Relaxed structures from a DFT study of the I2 stacking fault on (0001) in a random wurtzite Al0.833Y0.167N alloy

They can include metastable forms and reference structures, such as a clean host or a free molecule. Learned potentials proposed many of the starting structures, and made any amorphous part.

The alloy (Al60N72Y12), relaxed in r2SCAN:
144
Lattice="9.6768 -5.5869 0 0 11.1738 0 1.6128 -0.9311 15.3597" pbc="T T T"
Y 3.188 -1.739 0.097
Al 1.529 1.126 0.208
Al 6.467 3.708 0.244
Al 8.072 6.476 0.225
Y 6.583 -1.861 0.268
Al 8.127 0.987 0.25
Al 4.868 1.051 0.272
Al 3.283 3.72 0.319
Al 9.536 3.722 0.267
Al 0.05 3.773 0.305
Al 4.971 6.31 0.317
Al 1.555 6.391 0.314
N 8.131 -4.592 2.146
N 1.596 1.282 2.091
N 1.369 6.329 2.136
N 9.634 -1.833 2.192
N 7.987 0.896 2.214
N 4.793 0.955 2.187
N 9.398 3.571 2.174
N 6.448 3.696 2.166
N 5.204 6.349 2.203
N 3.327 -1.733 2.257
N 3.301 3.785 2.254
N 6.469 -1.793 2.51
Al 9.632 1.742 2.744
Al 6.374 1.869 2.711
Al 7.955 4.746 2.718
Y 3.277 7.311 2.729
Al 9.663 -3.611 2.776
Al 3.22 1.929 2.795
Al 1.598 4.585 2.808
Al 6.558 -3.698 2.909
Al 4.807 -0.878 2.918
Al 8.137 -0.912 2.883
Y 1.469 -0.803 2.857
Al 4.94 4.595 2.874
N 9.993 1.699 4.64
N 6.202 1.952 4.585
N 8.016 5 4.636
N 9.708 -3.666 4.708
N 8.375 -0.988 4.748
N 3.115 1.777 4.739
N 6.478 -3.59 4.821
N 4.539 -1.04 4.848
N 1.751 4.598 4.762
N 4.884 4.647 4.824
N 3.361 7.335 4.987
Y 8.152 2.842 5.112
N 1.449 10.181 5.12
Al 4.684 2.75 5.32
Al 9.584 -5.424 5.407
Al 8.154 -2.758 5.399
Y 6.449 -0.068 5.364
Al 9.877 -0.053 5.38
Al 1.61 2.792 5.365
Al 6.438 5.752 5.366
Al 1.753 8.248 5.437
Al 3.084 -0.039 5.53
Al 3.3 5.51 5.475
Al 4.833 8.356 5.505
N 4.565 2.604 7.225
N 9.543 -5.273 7.264
N 8.068 -2.664 7.334
N 9.75 -0.016 7.333
N 8.138 2.587 7.281
N 1.552 2.846 7.311
N 6.456 5.853 7.263
N 1.869 8.147 7.298
N 3.283 5.46 7.424
N 4.91 -2.765 7.516
N 3.131 -0.031 7.499
N 6.468 0.013 7.56
Al 9.664 -1.813 7.95
Al 1.465 1.057 7.911
Y 6.369 3.709 7.877
Y 9.843 3.789 7.938
Al 8.004 -4.472 7.959
Al 6.526 -1.805 8.048
Al 4.819 0.894 7.98
Al 8.147 0.877 8.012
Al 3.154 3.62 7.978
Al 1.684 6.422 7.976
Al 4.84 6.495 7.98
Al 3.245 9.223 7.957
N 1.265 1.047 9.768
N 5.052 1.029 9.843
N 2.982 9.181 9.807
N 7.98 -4.605 9.914
N 9.644 -1.799 9.878
N 6.661 -1.732 9.929
N 8.175 0.976 9.926
N 4.847 6.196 9.894
N 1.588 6.477 9.89
N 3.192 3.576 9.968
N 6.538 3.671 10.06
N 9.643 3.743 10.147
Y 3.123 0.101 10.429
Al 1.441 2.781 10.441
Al 3.152 5.486 10.435
Al 9.687 0.006 10.52
Al 6.585 0.09 10.476
Al 4.961 2.76 10.548
Al 6.514 5.481 10.524
Y 4.845 8.339 10.521
Al 8.109 -2.761 10.551
Al 8.107 2.761 10.614
Al 9.556 5.617 10.56
Al 1.531 8.31 10.587
N 10.965 -2.964 12.3
N 3.008 5.656 12.3
N 9.649 0.002 12.444
N 6.505 0.055 12.413
N 5.069 2.668 12.415
N 6.679 5.406 12.391
N 8.011 -2.815 12.514
N 8.15 2.71 12.519
N 9.687 5.542 12.467
N 1.605 8.4 12.504
N 3.185 0.119 12.679
N 4.779 -2.546 12.806
Al 9.643 -1.836 13.018
Y 3.135 3.572 12.971
Al 8.112 6.43 13.046
Al 6.499 -1.713 13.059
Al 1.486 0.931 13.105
Al 4.922 0.91 13.111
Al 8.093 0.915 13.095
Al 6.583 3.607 13.059
Al 9.667 3.709 13.061
Y 4.875 6.402 13.124
Al 1.546 6.548 13.058
Al 3.077 -1.719 13.193
N 9.968 -1.687 14.891
N 6.589 -1.562 14.896
N 8.058 6.276 14.918
N 11.181 -4.535 14.999
N 4.861 0.973 15.025
N 8.127 0.958 15.033
N 6.481 3.613 14.99
N 9.625 3.716 14.999
N 1.667 6.558 14.989
N 2.881 -1.64 15.099
N 3.287 3.64 15.177
N 4.888 6.224 15.351

The alloy (Al60N72Y12), relaxed in r2SCAN:
144
Lattice="9.6768 -5.5869 0 0 11.1738 0 -1.6128 -0.9311 15.3518" pbc="T T T"
N 3.266 7.21 0
Y 6.618 -1.871 0.163
Y 3.217 -1.691 0.163
Al 8.163 0.969 0.224
Al 1.512 1.13 0.184
Al 4.907 1.078 0.308
Al 3.276 3.746 0.317
Al 6.463 3.702 0.271
Al 9.523 3.695 0.266
Al 4.962 6.342 0.271
Al 8.068 6.428 0.261
Al 0.054 3.775 0.353
Al 1.558 6.428 0.375
N 1.559 1.29 2.045
N 8.057 0.824 2.133
N 5.195 6.41 2.115
N 8.145 -4.725 2.201
N 9.368 3.518 2.152
N 6.407 3.66 2.229
N 3.287 3.83 2.23
N 1.396 6.398 2.224
N 4.878 1.016 2.25
N -0.032 3.741 2.26
N 6.559 -1.882 2.37
N 3.388 -1.591 2.368
Al 6.56 1.801 2.739
Al 3.173 1.965 2.689
Al 6.589 -3.741 2.848
Y 1.389 -0.794 2.789
Al -0.047 1.931 2.796
Al 1.595 4.624 2.845
Al 7.944 4.593 2.84
Al 4.903 4.703 2.767
Al -0.091 7.336 2.832
Y 3.318 7.412 2.758
Al 5.021 -0.856 2.896
Al 8.114 -0.934 2.901
N 6.768 1.687 4.632
N 2.942 1.897 4.561
N -0.114 1.796 4.735
N 4.787 4.979 4.669
N 6.492 -3.677 4.755
N 5.152 -0.981 4.783
N 8.213 -0.966 4.82
N 7.924 4.615 4.807
N 1.658 4.655 4.812
N 0.097 7.35 4.766
N 1.254 -1.083 5.02
N 3.236 7.613 5.003
Y 4.899 2.79 5.093
Al 8.205 2.692 5.317
Al 1.456 2.752 5.309
Al 6.389 5.715 5.345
Al 8.06 -2.78 5.389
Y 3.201 -0.117 5.381
Al 6.65 -0.044 5.409
Al 0.081 5.544 5.43
Al 3.223 5.739 5.423
Al 4.941 -2.756 5.45
Al -0.194 -0.025 5.498
Al 1.563 8.325 5.542
N 1.333 2.603 7.214
N 8.331 2.596 7.189
N 6.352 5.842 7.228
N 8.003 -2.737 7.327
N 4.904 2.555 7.261
N 3.247 5.808 7.317
N 4.868 -2.681 7.383
N 6.529 -0.01 7.352
N 0.071 5.496 7.393
N -0.142 -0.02 7.472
N 3.228 -0.009 7.576
N 1.658 8.37 7.565
Al 7.916 -4.539 7.91
Al 8.147 0.866 7.938
Y 3.145 3.667 7.897
Y 6.604 3.747 7.949
Al 0.005 9.244 7.93
Al 6.449 -1.808 7.973
Al 1.563 0.884 7.967
Al 4.909 0.857 8.013
Al -0.07 3.638 7.959
Al 1.63 6.477 8.011
Al 4.81 6.669 7.961
Al 3.295 -1.835 8.059
N 7.709 -4.538 9.764
N 1.801 1.029 9.838
N -0.283 9.204 9.781
N 6.418 -1.79 9.895
N 3.423 -1.74 9.943
N 8.039 0.916 9.863
N 4.935 0.976 9.925
N -0.038 3.591 9.947
N 1.618 6.198 9.917
N 4.762 6.559 9.921
N 3.298 3.665 10.079
N 6.4 3.736 10.152
Al 7.899 -2.802 10.431
Al -0.082 5.491 10.43
Al 6.46 0.021 10.508
Y -0.123 0.107 10.461
Al 3.343 0.09 10.472
Al 3.282 5.48 10.531
Y 1.586 8.351 10.498
Al 4.88 -2.764 10.554
Al 7.972 2.734 10.591
Al 1.712 2.764 10.556
Al 4.867 2.756 10.624
Al 6.33 5.613 10.558
N 7.754 -2.972 12.285
N -0.228 5.659 12.287
N 6.424 0.014 12.432
N 3.273 0.068 12.41
N 1.816 2.676 12.428
N 3.436 5.414 12.401
N 4.789 -2.811 12.526
N 4.912 2.714 12.52
N 8.056 2.818 12.504
N 6.467 5.535 12.458
N -0.047 0.12 12.721
N 1.551 8.647 12.799
Al 6.435 -1.83 12.984
Y -0.112 3.593 13.009
Al 4.89 6.416 13.032
Al 7.923 -4.652 13.118
Al 3.265 -1.698 13.056
Al 1.696 0.918 13.129
Al 4.867 0.92 13.093
Al 7.998 0.964 13.053
Al 3.346 3.611 13.057
Al 6.433 3.705 13.062
Y 1.627 6.431 13.121
Al -0.148 9.449 13.213
N 6.79 -1.69 14.843
N 3.367 -1.529 14.899
N 4.857 6.249 14.894
N 7.929 -4.532 15.015
N 1.646 0.983 15.049
N 4.924 0.964 15.029
N 3.255 3.62 14.99
N 6.393 3.693 14.993
N -1.539 6.553 14.972
N -0.344 9.519 15.121
N 0.054 3.674 15.218

The alloy (Al60N72Y12), relaxed in r2SCAN:
144
Lattice="9.6768 -5.5869 0 0 11.1738 0 0 1.8623 15.3617" pbc="T T T"
Y 3.212 -1.737 0.136
Y 6.585 -1.85 0.162
Al 8.154 0.986 0.22
Al 1.512 1.113 0.206
Al 9.571 3.693 0.209
Al 4.887 1.087 0.309
Al 3.243 3.71 0.305
Al 6.473 3.7 0.26
Al 0.025 3.76 0.333
Al 4.949 6.321 0.293
Al 8.058 6.437 0.262
Al 1.548 6.404 0.364
N 8.041 0.883 2.137
N 1.549 1.256 2.086
N 9.494 3.51 2.064
N 9.573 -1.868 2.237
N 6.451 3.684 2.218
N 3.217 3.754 2.21
N 1.375 6.359 2.219
N 5.183 6.363 2.161
N 8.108 6.478 2.217
N 3.434 -1.694 2.309
N 4.853 1.05 2.258
N 6.486 -1.787 2.366
Al 4.838 4.595 2.732
Al 8.086 4.553 2.72
Al 9.617 -3.669 2.825
Al 9.599 1.773 2.819
Al 3.156 1.919 2.779
Al 6.538 1.851 2.776
Al 1.525 4.574 2.811
Y 3.304 7.344 2.802
Al 6.541 7.527 2.803
Y 1.511 10.338 2.841
Al 8.071 -0.881 2.862
Al 4.929 -0.789 2.917
N 8.396 4.489 4.61
N 4.563 4.729 4.596
N 2.926 1.69 4.713
N 6.751 1.8 4.676
N 6.431 7.755 4.713
N 9.573 -3.777 4.803
N 8.126 -0.849 4.761
N 4.885 -0.745 4.842
N 1.516 4.571 4.754
N 0.144 7.407 4.779
N 1.727 10.133 5.044
Y 6.52 5.595 5.125
N 3.304 7.435 5.092
Al 8.036 -2.649 5.345
Y 4.81 2.683 5.324
Al 6.567 0.047 5.408
Al 1.483 2.733 5.407
Al 8.252 2.738 5.359
Al 3.066 5.523 5.395
Al 0.021 5.598 5.389
Al 4.864 8.577 5.426
Al 0.11 11.073 5.418
Al 3.223 -0.032 5.505
Al 1.686 8.316 5.553
N 7.987 -2.51 7.22
N 6.481 0.137 7.342
N 9.626 0.064 7.328
N 8.118 2.79 7.318
N 2.928 5.375 7.282
N 6.478 5.378 7.289
N 4.88 8.701 7.314
N 0.197 10.997 7.275
N 1.519 2.741 7.404
N 3.281 0.044 7.515
N 4.84 2.787 7.53
N 1.649 8.284 7.49
Al 9.566 -1.75 7.884
Al 1.607 0.865 7.937
Y 4.717 6.536 7.85
Al 6.449 -1.673 7.959
Al 4.918 0.978 8.043
Al 8.063 0.993 7.955
Al 3.194 3.661 7.976
Al 6.501 3.665 8.003
Al 1.534 6.422 8.01
Y 8.163 6.58 7.987
Al 0.044 9.251 7.974
Al 3.238 9.315 8
N 9.342 -1.752 9.748
N 1.348 0.82 9.791
N 3.423 3.802 9.846
N 6.393 -1.812 9.922
N 8.036 1.001 9.884
N 5.053 1.059 9.927
N 9.636 3.707 9.886
N 6.546 3.771 9.92
N 3.24 9.012 9.909
N 1.577 6.375 9.98
N 4.91 6.468 10.047
N 8.015 6.539 10.181
Al 9.511 -0.016 10.434
Al 1.535 8.29 10.419
Y 3.22 -0.018 10.51
Al 8.065 2.811 10.514
Y 1.501 2.897 10.469
Al 4.964 2.88 10.48
Al 3.339 5.55 10.547
Al 4.904 8.279 10.524
Al 7.954 -2.756 10.572
Al 6.499 0.034 10.557
Al 9.588 5.528 10.594
Al 6.471 5.555 10.62
N 9.356 -0.183 12.292
N 1.39 8.449 12.277
N 8.031 2.802 12.434
N 4.887 2.858 12.412
N 3.441 5.464 12.424
N 5.056 8.199 12.399
N 8.077 -2.839 12.473
N 6.395 -0.018 12.533
N 6.524 5.507 12.523
N 9.674 5.611 12.508
N 1.566 2.917 12.709
N 3.171 0.255 12.793
Al 6.498 -1.966 13.048
Al 8.041 0.962 12.996
Al 9.614 3.749 13.04
Y 1.505 6.381 12.99
Al 9.54 -1.864 13.129
Al 4.875 1.097 13.064
Al 3.306 3.706 13.128
Al 6.477 3.712 13.098
Al 4.958 6.399 13.071
Al 8.05 6.499 13.06
Y 3.242 9.209 13.117
Al 1.478 1.073 13.201
N 8.376 1.107 14.859
N 4.955 1.274 14.902
N 6.449 9.044 14.92
N 9.542 -1.757 15.026
N 3.24 3.761 15.043
N 6.525 3.758 15.031
N 4.857 6.394 15.014
N 8.018 6.489 15
N 0.077 9.33 14.95
N 1.296 1.143 15.09
N 1.641 6.445 15.208
N 3.259 9.026 15.349

The alloy (Al60N72Y12), relaxed in r2SCAN:
144
Lattice="9.6768 -5.5869 0 0 11.1738 0 -1.6128 0.9311 15.3934" pbc="T T T"
Y 3.189 -1.732 0.086
Y 6.597 -1.871 0.213
Al 8.138 0.972 0.214
Al 1.52 1.132 0.179
Al 9.543 3.71 0.217
Al 8.073 6.453 0.223
Al 4.876 1.061 0.315
Al 3.252 3.749 0.302
Al 6.465 3.71 0.278
Al 0.031 3.783 0.313
Al 4.954 6.326 0.283
Al 1.521 6.424 0.349
N 1.586 1.295 2.039
N 8.001 0.839 2.127
N 9.436 3.551 2.078
N 5.18 6.367 2.137
N 8.165 -4.66 2.153
N 3.357 -1.704 2.236
N -0.086 3.767 2.216
N 3.233 3.842 2.208
N 1.317 6.414 2.202
N 4.821 0.971 2.273
N 6.441 3.688 2.282
N 6.504 -1.899 2.436
Al 6.491 1.797 2.743
Al 3.172 1.999 2.734
Al 8.07 4.66 2.734
Y 3.269 7.351 2.73
Al 6.58 -3.785 2.85
Y 1.479 -0.786 2.8
Al 0.002 1.978 2.772
Al 1.517 4.649 2.812
Al 4.853 4.654 2.797
Al -0.162 7.394 2.802
Al 4.901 -0.962 2.888
Al 8.061 -0.922 2.905
N 6.657 1.686 4.597
N 2.976 1.992 4.599
N 8.382 4.81 4.62
N 0.051 1.943 4.696
N 4.61 4.826 4.683
N -0.04 7.491 4.737
N 4.828 -1.23 4.769
N 8.107 -0.962 4.819
N 1.541 4.719 4.759
N 6.524 7.371 4.756
N 1.675 -0.892 5.022
N 3.135 7.443 4.992
Y 6.514 3.762 5.219
Al 8.208 -4.581 5.28
Al 6.484 -1.937 5.344
Y 4.761 0.888 5.322
Al 3.123 3.755 5.251
Al 8.126 0.87 5.404
Al 1.573 0.993 5.422
Al 0.027 3.742 5.382
Al 1.498 6.557 5.368
Al 4.827 6.623 5.37
Al 0.068 9.322 5.417
Al 3.202 9.255 5.514
N 3.306 3.462 7.149
N 8.341 -4.489 7.161
N 4.933 6.771 7.246
N 6.465 -1.81 7.283
N 0.071 3.735 7.343
N 1.325 6.607 7.272
N -0.05 9.302 7.342
N 1.662 0.914 7.378
N 8.039 0.871 7.362
N 6.461 3.489 7.415
N 4.848 0.855 7.538
N 3.189 9.329 7.47
Al 8.074 -2.717 7.836
Y 3.192 5.578 7.839
Al 0.039 -0.003 7.854
Al 1.706 2.754 7.893
Al 4.864 -2.682 7.978
Al 3.254 0.005 8.042
Al 6.446 -0.014 7.987
Al 4.862 2.685 8.005
Al 8.067 2.701 7.984
Al -0.064 5.552 7.977
Y 6.618 5.621 8.032
Al 1.542 8.35 7.957
N 7.782 -2.725 9.732
N -0.262 11.07 9.735
N 1.869 2.897 9.784
N 4.801 -2.754 9.943
N 6.421 0.035 9.921
N 8.046 2.748 9.911
N 4.907 2.839 9.937
N 1.612 8.076 9.898
N 3.364 0.122 9.956
N -0.029 5.452 9.975
N 3.327 5.541 10.05
N 6.415 5.597 10.227
Al 7.907 -0.972 10.448
Al 3.347 1.946 10.527
Al 6.446 1.866 10.528
Y -0.043 1.972 10.473
Al 1.752 4.63 10.535
Al -0.073 7.342 10.472
Al 3.295 7.348 10.531
Al 4.858 -0.9 10.569
Al 7.993 4.591 10.6
Al 6.368 7.478 10.589
Y 1.564 10.196 10.579
Al 4.868 4.618 10.657
N 7.75 -1.12 12.303
N -0.215 7.512 12.324
N 1.838 4.527 12.42
N 3.445 7.265 12.407
N 4.775 -0.952 12.538
N 3.271 1.919 12.45
N 6.412 1.869 12.455
N 8.073 4.677 12.517
N 6.472 7.404 12.494
N 4.914 4.568 12.553
N -0.032 1.986 12.713
N 1.552 -0.684 12.843
Al 6.421 0.02 13.009
Y -0.099 5.434 13.006
Al 7.936 -2.794 13.135
Al 3.27 0.154 13.097
Al 4.863 2.779 13.137
Al 7.997 2.818 13.065
Al 3.353 5.466 13.087
Al 6.439 5.567 13.073
Al 4.888 8.283 13.056
Al -0.148 0.146 13.224
Al 1.705 2.782 13.157
Y 1.642 8.259 13.159
N 6.749 0.169 14.872
N 3.361 0.321 14.938
N 4.836 8.123 14.926
N 7.944 -2.665 15.027
N 3.25 5.473 15.027
N 6.389 5.565 15.018
N -1.561 8.415 14.98
N -0.344 0.229 15.108
N 4.897 2.83 15.082
N 1.639 2.85 15.069
N 0.031 5.536 15.221
N 1.637 8.091 15.379

The alloy (Al60N72Y12), relaxed in r2SCAN:
144
Lattice="9.6768 -5.5869 0 0 11.1738 0 0 -1.8623 15.3776" pbc="T T T"
Y 3.201 -1.755 0.075
Y 6.603 -1.887 0.197
Al 8.142 0.971 0.236
Al 1.523 1.136 0.203
Al 9.546 3.7 0.226
Al 8.071 6.451 0.235
Al 3.25 3.745 0.307
Al 6.466 3.711 0.295
Al 0.029 3.773 0.322
Al 4.949 6.317 0.275
Al 1.525 6.422 0.345
Al 4.876 1.059 0.353
N 1.586 1.31 2.08
N 9.443 3.535 2.086
N 5.171 6.35 2.128
N 8.161 -4.667 2.16
N 9.585 -1.84 2.217
N 3.379 -1.737 2.212
N 8.008 0.834 2.155
N 3.217 3.848 2.209
N 1.321 6.419 2.192
N 4.826 0.968 2.336
N 6.445 3.699 2.305
N 6.517 -1.947 2.409
Al 8.098 4.663 2.729
Al 9.659 -3.622 2.812
Y 1.51 -0.791 2.755
Al 6.514 1.817 2.77
Al 9.536 1.802 2.83
Al 3.157 2.036 2.788
Al 4.829 4.648 2.802
Al 1.488 4.655 2.803
Y 3.277 7.328 2.756
Al 6.564 -3.823 2.866
Al 4.925 -1.022 2.862
Al 8.055 -0.952 2.888
N 6.694 1.749 4.635
N 8.448 4.824 4.601
N 4.878 -1.301 4.727
N 2.988 2.076 4.681
N 1.456 4.744 4.723
N 4.558 4.812 4.685
N 6.477 -3.883 4.792
N 8.074 -1.006 4.777
N 0.01 1.921 4.759
N 0.011 7.497 4.785
N 1.796 -0.836 4.953
N 3.156 7.433 5.009
Y 4.787 0.83 5.171
Y 6.536 3.868 5.173
Al 6.499 -2.009 5.348
Al 3.02 3.863 5.299
Al 8.159 -4.617 5.353
Al 9.658 -1.857 5.392
Al 8.14 0.822 5.355
Al 1.597 1.025 5.43
Al 1.549 6.532 5.422
Al 0.175 9.385 5.365
Al 3.261 -1.933 5.485
Al 4.767 6.54 5.471
N 8.074 0.661 7.242
N 2.941 3.859 7.216
N 0.238 9.475 7.239
N 8.079 -4.608 7.279
N 6.481 -1.962 7.287
N 9.652 -1.916 7.345
N 3.271 -1.911 7.44
N 4.898 0.669 7.362
N 1.667 0.98 7.377
N 6.498 3.964 7.372
N 1.535 6.519 7.357
N 4.802 6.539 7.418
Al 9.675 -5.508 7.869
Al 8.057 -2.8 7.927
Al 6.495 -0.146 7.927
Al 9.665 -0.09 7.941
Y 4.747 2.794 7.945
Al 3.144 5.587 7.928
Al 1.638 8.371 7.894
Al 4.902 -2.774 7.968
Al 3.282 -0.062 7.961
Al 1.547 2.798 7.963
Y 8.195 2.752 8.001
Al 6.465 5.709 7.997
N 9.386 -5.499 9.748
N 1.375 8.263 9.774
N 8.035 -2.74 9.87
N 5.044 -2.641 9.882
N 6.547 0.041 9.886
N 9.64 -0.027 9.873
N 3.435 0.089 9.854
N 3.236 5.301 9.878
N 1.589 2.69 9.967
N 6.404 5.65 9.957
N 4.922 2.743 10.125
N 8.032 2.799 10.207
Al 9.521 -3.744 10.43
Al 1.536 4.58 10.448
Al 8.063 -0.921 10.509
Y 1.534 -0.838 10.513
Al 4.973 -0.834 10.504
Al 4.907 4.565 10.545
Y 3.24 7.437 10.543
Al 6.491 -3.675 10.555
Al 3.34 1.83 10.577
Al 9.613 1.8 10.601
Al 7.974 4.684 10.572
Al 6.489 1.816 10.651
N 9.357 -3.902 12.29
N 1.384 4.739 12.296
N 4.892 -0.865 12.438
N 8.023 -0.92 12.441
N 5.054 4.481 12.415
N 6.388 -3.731 12.53
N 3.431 1.741 12.454
N 6.53 1.771 12.55
N 8.085 4.612 12.481
N 0.005 7.479 12.521
N 1.575 -0.802 12.742
N 3.172 7.718 12.82
Al 8.033 -2.762 13.004
Y 1.497 2.666 13.003
Al 6.501 5.492 13.043
Al 9.542 -5.578 13.134
Al 4.889 -2.623 13.097
Al 6.477 -0.013 13.141
Al 9.602 0.033 13.057
Al 4.963 2.674 13.082
Al 8.05 2.777 13.072
Y 3.244 5.483 13.121
Al 3.316 -0.01 13.165
Al 1.467 8.53 13.228
N 8.367 -2.621 14.866
N 4.978 -2.466 14.941
N 6.451 5.319 14.91
N 9.553 -5.464 15.025
N 4.867 2.668 15.021
N 8.005 2.768 15.018
N 0.05 5.617 14.968
N 1.28 -2.569 15.125
N 3.257 0.048 15.081
N 6.511 0.034 15.093
N 1.639 2.735 15.214
N 3.249 5.281 15.333

The alloy (Al60N72Y12), relaxed in r2SCAN:
144
Lattice="9.6768 -5.5869 0 0 11.1738 0 1.6128 0.9311 15.3837" pbc="T T T"
Y 3.195 -1.728 0.088
Y 6.595 -1.876 0.222
Al 8.137 0.966 0.218
Al 1.523 1.131 0.193
Al 9.543 3.703 0.228
Al 8.068 6.454 0.243
Al 9.705 -1.806 0.318
Al 4.876 1.057 0.315
Al 3.252 3.749 0.289
Al 6.463 3.708 0.292
Al 4.953 6.325 0.271
Al 1.522 6.419 0.333
N 8.002 0.824 2.127
N 1.596 1.3 2.068
N 9.438 3.536 2.093
N 5.175 6.362 2.127
N 9.585 -1.824 2.22
N 3.232 3.852 2.187
N 1.321 6.399 2.179
N 8.153 6.512 2.176
N 3.362 9.479 2.24
N 4.823 0.969 2.266
N 6.443 3.684 2.303
N 6.489 -1.915 2.444
Al 6.491 1.779 2.738
Al 3.198 2.025 2.742
Al 8.079 4.659 2.742
Y 3.262 7.349 2.702
Al 9.67 -3.61 2.779
Al 9.53 1.777 2.801
Al 1.52 4.642 2.81
Al 4.841 4.654 2.79
Y 1.48 10.385 2.801
Al 4.903 -0.951 2.904
Al 8.045 -0.939 2.906
Al 6.551 7.38 2.877
N 6.658 1.654 4.587
N 3.054 2.076 4.613
N 8.396 4.805 4.639
N 9.711 -3.642 4.701
N 9.674 1.841 4.734
N 4.604 4.824 4.676
N 4.835 -1.201 4.79
N 8.07 -0.987 4.811
N 1.532 4.711 4.754
N 6.455 7.348 4.802
N 3.112 7.477 4.935
N 1.663 10.321 5.037
Y 6.521 3.743 5.152
Al 3.127 3.836 5.328
Al 8.174 6.603 5.297
Al 6.467 -1.957 5.39
Al 9.673 -1.837 5.365
Al 8.137 0.844 5.376
Y 4.78 0.9 5.39
Al 1.63 1.076 5.351
Al 9.759 3.668 5.387
Al 1.562 6.516 5.415
Al 4.715 6.579 5.396
Al 3.2 9.267 5.48
N 1.912 1.145 7.214
N 8.173 6.746 7.186
N 9.688 -1.812 7.283
N 8.084 0.835 7.304
N 6.511 3.44 7.335
N 9.676 3.439 7.264
N 3.29 3.758 7.326
N 4.616 6.612 7.294
N 6.427 -1.866 7.378
N 1.584 6.449 7.37
N 3.204 9.315 7.415
N 4.877 0.859 7.656
Al 8.094 -2.704 7.936
Al 9.666 -0.015 7.945
Al 1.625 2.897 7.861
Y 6.45 5.581 7.923
Y 9.858 5.561 7.933
Al 3.236 -0.01 7.965
Al 6.531 -0.015 8.013
Al 8.105 2.639 7.951
Al 4.906 2.746 8.006
Al 3.177 5.571 7.967
Al 1.612 8.28 7.955
Al 4.794 8.365 7.963
N 1.327 2.889 9.741
N 2.926 -0.105 9.815
N 8.023 -2.766 9.91
N 9.645 0.043 9.879
N 6.68 0.129 9.918
N 8.154 2.827 9.896
N 5.064 2.907 9.88
N 4.853 8.112 9.914
N 1.57 8.345 9.883
N 3.203 5.48 9.973
N 6.541 5.549 10.105
N 9.622 5.59 10.15
Al 1.458 4.636 10.435
Y 4.826 -0.917 10.531
Al 6.589 1.95 10.517
Al 9.672 1.861 10.515
Y 3.15 1.972 10.509
Al 3.148 7.376 10.458
Al 6.523 7.364 10.549
Al 9.591 -3.71 10.553
Al 8.113 -0.913 10.556
Al 4.962 4.644 10.577
Al 8.099 4.611 10.641
Al 1.509 10.176 10.607
N 1.291 4.473 12.293
N 2.996 7.532 12.307
N 6.504 1.924 12.442
N 9.633 1.865 12.444
N 6.672 7.276 12.419
N 9.698 -3.776 12.472
N 8.004 -0.958 12.525
N 5.052 4.544 12.454
N 8.143 4.567 12.541
N 1.596 10.267 12.524
N 3.185 1.993 12.737
N 4.777 -0.661 12.807
Al 9.64 0.02 13.006
Y 3.111 5.456 12.997
Al 8.12 -2.89 13.051
Al 6.502 0.157 13.083
Al 1.476 2.798 13.136
Al 8.089 2.78 13.133
Al 6.581 5.472 13.083
Al 9.657 5.57 13.086
Y 4.859 8.284 13.122
Al 1.533 8.411 13.061
Al 3.07 0.147 13.217
Al 4.928 2.786 13.155
N 9.971 0.165 14.866
N 6.592 0.319 14.923
N 8.069 8.123 14.92
N 11.164 -2.67 15.033
N 6.484 5.47 15.021
N 9.613 5.565 15.029
N 1.658 8.411 14.972
N 2.882 0.224 15.111
N 4.866 2.844 15.067
N 8.124 2.83 15.078
N 3.251 5.53 15.204
N 4.862 8.096 15.348
